Relaxed structures from a DFT study of CH3CH2CHC adsorbed on Co(0001)

They can include metastable forms and reference structures, such as a clean host or a free molecule. Learned potentials proposed many of the starting structures, and made any amorphous part.

A slab (C4Co64H6, net moment 102.7 μB), relaxed in rev-vdW-DF2 with the first 32 atoms held:
74
Lattice="9.913 0 0 -4.9565 8.5849 0 0 0 25" pbc="T T F"
Co 0 1.431 6
Co 2.478 1.431 6
Co 4.957 1.431 6
Co 7.435 1.431 6
Co -1.239 3.577 6
Co 1.239 3.577 6
Co 3.717 3.577 6
Co 6.196 3.577 6
Co -2.478 5.723 6
Co 0 5.723 6
Co 2.478 5.723 6
Co 4.957 5.723 6
Co -3.717 7.87 6
Co -1.239 7.87 6
Co 1.239 7.87 6
Co 3.717 7.87 6
Co 1.239 0.715 8.001
Co 3.717 0.715 8.001
Co 6.196 0.715 8.001
Co 8.674 0.715 8.001
Co 0 2.862 8.001
Co 2.478 2.862 8.001
Co 4.957 2.862 8.001
Co 7.435 2.862 8.001
Co -1.239 5.008 8.001
Co 1.239 5.008 8.001
Co 3.717 5.008 8.001
Co 6.196 5.008 8.001
Co -2.478 7.154 8.001
Co 0 7.154 8.001
Co 2.478 7.154 8.001
Co 4.957 7.154 8.001
Co 0.014 1.428 10.04
Co 2.485 1.434 10.045
Co 4.957 1.428 10.038
Co 7.442 1.426 10.037
Co -1.235 3.574 10.039
Co 1.248 3.573 10.04
Co 3.719 3.572 10.044
Co 6.203 3.574 10.037
Co -2.472 5.717 10.043
Co 0.006 5.721 10.04
Co 2.484 5.722 10.041
Co 4.962 5.721 10.037
Co -3.702 7.864 10.033
Co -1.241 7.863 10.034
Co 1.243 7.867 10.037
Co 3.727 7.868 10.036
Co 1.223 0.688 12.041
Co 3.749 0.687 12.035
Co 6.194 0.713 11.977
Co 8.687 0.715 11.979
Co -0.018 2.869 11.967
Co 2.477 2.933 12.037
Co 4.984 2.862 11.969
Co 7.439 2.853 11.983
Co -1.232 5.008 11.983
Co 1.236 5.022 11.979
Co 3.726 5.024 11.979
Co 6.198 5.008 11.978
Co -2.474 7.128 11.983
Co 0.001 7.159 11.98
Co 2.482 7.163 11.976
Co 4.966 7.162 11.973
C 2.495 1.428 13.212
C 2.462 2.402 14.203
H 4.58 2.535 14.528
H 3.771 4.925 14.457
H 1.483 2.648 14.641
C 3.643 2.828 15.039
C 3.655 4.317 15.375
H 2.716 4.629 15.856
H 3.61 2.246 15.981
H 4.491 4.566 16.044

A slab (C4Co64H6, net moment 102.7 μB), relaxed in rev-vdW-DF2 with the first 32 atoms held:
74
Lattice="9.913 0 0 -4.9565 8.5849 0 0 0 25" pbc="T T F"
Co 0 1.431 6
Co 2.478 1.431 6
Co 4.957 1.431 6
Co 7.435 1.431 6
Co -1.239 3.577 6
Co 1.239 3.577 6
Co 3.717 3.577 6
Co 6.196 3.577 6
Co -2.478 5.723 6
Co 0 5.723 6
Co 2.478 5.723 6
Co 4.957 5.723 6
Co -3.717 7.87 6
Co -1.239 7.87 6
Co 1.239 7.87 6
Co 3.717 7.87 6
Co 1.239 0.715 8.001
Co 3.717 0.715 8.001
Co 6.196 0.715 8.001
Co 8.674 0.715 8.001
Co 0 2.862 8.001
Co 2.478 2.862 8.001
Co 4.957 2.862 8.001
Co 7.435 2.862 8.001
Co -1.239 5.008 8.001
Co 1.239 5.008 8.001
Co 3.717 5.008 8.001
Co 6.196 5.008 8.001
Co -2.478 7.154 8.001
Co 0 7.154 8.001
Co 2.478 7.154 8.001
Co 4.957 7.154 8.001
Co 0.005 1.429 10.036
Co 2.489 1.429 10.036
Co 4.972 1.426 10.032
Co 7.433 1.425 10.034
Co -1.238 3.575 10.038
Co 1.246 3.572 10.037
Co 3.731 3.574 10.04
Co 6.202 3.58 10.045
Co -2.475 5.718 10.04
Co 0.009 5.721 10.037
Co 2.484 5.72 10.039
Co 4.966 5.719 10.045
Co -3.71 7.868 10.041
Co -1.232 7.868 10.037
Co 1.246 7.863 10.043
Co 3.725 7.868 10.039
Co 1.245 0.724 11.976
Co 3.727 0.722 11.976
Co 6.2 0.69 11.983
Co 8.674 0.723 11.977
Co 4.937 2.833 12.039
Co 7.463 2.837 12.037
Co -0.003 2.861 11.977
Co 2.49 2.86 11.978
Co -1.212 5.014 11.967
Co 1.243 5 11.982
Co 3.698 5.01 11.968
Co 6.206 5.08 12.036
Co -2.466 7.168 11.977
Co 0.002 7.154 11.981
Co 2.484 7.155 11.979
Co 4.956 7.171 11.982
C 6.192 3.576 13.212
C 6.215 4.555 14.2
H 4.884 7.069 14.432
H 4.095 4.674 14.524
H -2.722 4.808 14.639
C 5.03 4.978 15.032
C 5.008 6.47 15.355
H 5.946 6.793 15.832
H 5.068 4.405 15.979
H 4.172 6.718 16.025

A slab (C4Co64H6, net moment 102.7 μB), relaxed in rev-vdW-DF2 with the first 32 atoms held:
74
Lattice="9.913 0 0 -4.9565 8.5849 0 0 0 25" pbc="T T F"
Co 0 1.431 6
Co 2.478 1.431 6
Co 4.957 1.431 6
Co 7.435 1.431 6
Co -1.239 3.577 6
Co 1.239 3.577 6
Co 3.717 3.577 6
Co 6.196 3.577 6
Co -2.478 5.723 6
Co 0 5.723 6
Co 2.478 5.723 6
Co 4.957 5.723 6
Co -3.717 7.87 6
Co -1.239 7.87 6
Co 1.239 7.87 6
Co 3.717 7.87 6
Co 1.239 0.715 8.001
Co 3.717 0.715 8.001
Co 6.196 0.715 8.001
Co 8.674 0.715 8.001
Co 0 2.862 8.001
Co 2.478 2.862 8.001
Co 4.957 2.862 8.001
Co 7.435 2.862 8.001
Co -1.239 5.008 8.001
Co 1.239 5.008 8.001
Co 3.717 5.008 8.001
Co 6.196 5.008 8.001
Co -2.478 7.154 8.001
Co 0 7.154 8.001
Co 2.478 7.154 8.001
Co 4.957 7.154 8.001
Co 0.007 1.426 10.038
Co 2.492 1.429 10.041
Co 4.964 1.434 10.045
Co 7.436 1.429 10.039
Co -1.23 3.575 10.037
Co 1.246 3.574 10.041
Co 3.728 3.573 10.044
Co 6.199 3.573 10.04
Co -2.471 5.722 10.038
Co 0.007 5.717 10.043
Co 2.485 5.722 10.038
Co 4.965 5.723 10.039
Co -3.707 7.869 10.037
Co -1.223 7.864 10.031
Co 1.238 7.864 10.035
Co 3.722 7.868 10.036
Co 1.251 0.714 11.978
Co 3.697 0.684 12.034
Co 6.224 0.691 12.038
Co 8.671 0.715 11.978
Co 0.003 2.854 11.982
Co 2.462 2.867 11.975
Co 4.967 2.936 12.037
Co 7.461 2.869 11.967
Co -1.237 5.008 11.982
Co 1.247 5.01 11.981
Co 3.717 5.027 11.974
Co 6.206 5.022 11.978
Co 0.005 7.129 11.983
Co -2.469 7.16 11.976
Co 2.479 7.16 11.979
Co 4.962 7.162 11.978
C 4.95 1.426 13.209
C 4.951 2.419 14.183
H 2.822 2.633 14.412
H 5.914 2.675 14.648
C 3.742 2.809 15.003
H 3.781 3.89 15.22
H 3.582 0.933 16.097
C 3.674 2.008 16.309
H 4.58 2.16 16.913
H 2.807 2.319 16.91

A slab (C4Co64H6, net moment 102.7 μB), relaxed in rev-vdW-DF2 with the first 32 atoms held:
74
Lattice="9.913 0 0 -4.9565 8.5849 0 0 0 25" pbc="T T F"
Co 0 1.431 6
Co 2.478 1.431 6
Co 4.957 1.431 6
Co 7.435 1.431 6
Co -1.239 3.577 6
Co 1.239 3.577 6
Co 3.717 3.577 6
Co 6.196 3.577 6
Co -2.478 5.723 6
Co 0 5.723 6
Co 2.478 5.723 6
Co 4.957 5.723 6
Co -3.717 7.87 6
Co -1.239 7.87 6
Co 1.239 7.87 6
Co 3.717 7.87 6
Co 1.239 0.715 8.001
Co 3.717 0.715 8.001
Co 6.196 0.715 8.001
Co 8.674 0.715 8.001
Co 0 2.862 8.001
Co 2.478 2.862 8.001
Co 4.957 2.862 8.001
Co 7.435 2.862 8.001
Co -1.239 5.008 8.001
Co 1.239 5.008 8.001
Co 3.717 5.008 8.001
Co 6.196 5.008 8.001
Co -2.478 7.154 8.001
Co 0 7.154 8.001
Co 2.478 7.154 8.001
Co 4.957 7.154 8.001
Co 0.002 1.431 10.038
Co 2.482 1.429 10.037
Co 4.96 1.427 10.04
Co 7.441 1.432 10.044
Co -1.239 3.57 10.044
Co 1.245 3.583 10.031
Co 3.723 3.573 10.04
Co 6.204 3.571 10.041
Co -2.469 5.713 10.04
Co 0.012 5.713 10.034
Co 2.488 5.722 10.043
Co 4.961 5.721 10.039
Co -3.709 7.866 10.038
Co -1.233 7.862 10.036
Co 1.244 7.865 10.036
Co 3.724 7.866 10.039
Co 1.241 0.718 11.977
Co 3.713 0.708 11.978
Co 6.184 0.699 11.972
Co 8.683 0.692 11.975
Co 0.044 2.849 12.028
Co 7.372 2.825 12.039
Co 2.475 2.859 11.98
Co 4.944 2.856 11.98
Co -1.224 5.036 12.042
Co 1.264 5.017 11.983
Co 3.721 5.002 11.983
Co 6.18 5.02 11.967
Co -2.471 7.142 11.979
Co 0 7.143 11.976
Co 2.477 7.153 11.979
Co 4.966 7.154 11.982
C -1.22 3.564 13.208
C 7.837 3.071 14.187
H 8.708 1.116 14.406
H 7.136 3.778 14.655
C 8.112 1.832 15.006
H 7.159 1.332 15.246
H -0.066 2.625 16.056
C -1.041 2.176 16.293
H 9.043 1.272 16.896
H -1.606 2.893 16.907

A slab (C4Co64H6, net moment 102.7 μB), relaxed in rev-vdW-DF2 with the first 32 atoms held:
74
Lattice="9.913 0 0 -4.9565 8.5849 0 0 0 25" pbc="T T F"
Co 0 1.431 6
Co 2.478 1.431 6
Co 4.957 1.431 6
Co 7.435 1.431 6
Co -1.239 3.577 6
Co 1.239 3.577 6
Co 3.717 3.577 6
Co 6.196 3.577 6
Co -2.478 5.723 6
Co 0 5.723 6
Co 2.478 5.723 6
Co 4.957 5.723 6
Co -3.717 7.87 6
Co -1.239 7.87 6
Co 1.239 7.87 6
Co 3.717 7.87 6
Co 1.239 0.715 8.001
Co 3.717 0.715 8.001
Co 6.196 0.715 8.001
Co 8.674 0.715 8.001
Co 0 2.862 8.001
Co 2.478 2.862 8.001
Co 4.957 2.862 8.001
Co 7.435 2.862 8.001
Co -1.239 5.008 8.001
Co 1.239 5.008 8.001
Co 3.717 5.008 8.001
Co 6.196 5.008 8.001
Co -2.478 7.154 8.001
Co 0 7.154 8.001
Co 2.478 7.154 8.001
Co 4.957 7.154 8.001
Co 0.008 1.423 10.035
Co 2.483 1.426 10.038
Co 4.962 1.425 10.035
Co 7.443 1.427 10.034
Co -1.234 3.575 10.035
Co 1.245 3.572 10.039
Co 3.721 3.581 10.043
Co 6.199 3.577 10.035
Co -2.471 5.73 10.031
Co 0.006 5.718 10.036
Co 2.489 5.72 10.049
Co 4.956 5.717 10.049
Co -3.708 7.857 10.034
Co -1.23 7.869 10.041
Co 1.247 7.865 10.04
Co 3.727 7.856 10.047
Co 1.238 0.703 11.976
Co 3.718 0.714 11.981
Co 6.202 0.722 11.973
Co 8.686 0.711 11.969
Co 2.471 2.845 11.979
Co 4.964 2.836 11.963
Co -0.002 2.855 11.977
Co 7.436 2.864 11.974
Co -1.24 5.004 11.977
Co 1.226 4.997 11.974
Co 6.24 4.996 12.023
Co -0.002 7.147 11.974
Co -2.453 7.163 11.983
Co 2.463 7.168 11.986
Co 3.664 4.962 12.051
Co 4.976 7.178 12.053
C 4.973 5.72 13.225
H 2.178 7.164 14.135
C 4.242 5.09 14.226
H 4.582 4.086 14.518
H 3.685 7.835 14.829
C 2.86 7.133 15.016
C 3.354 5.722 15.274
H 2.501 5.044 15.454
H 2.266 7.505 15.863
H 3.937 5.712 16.216
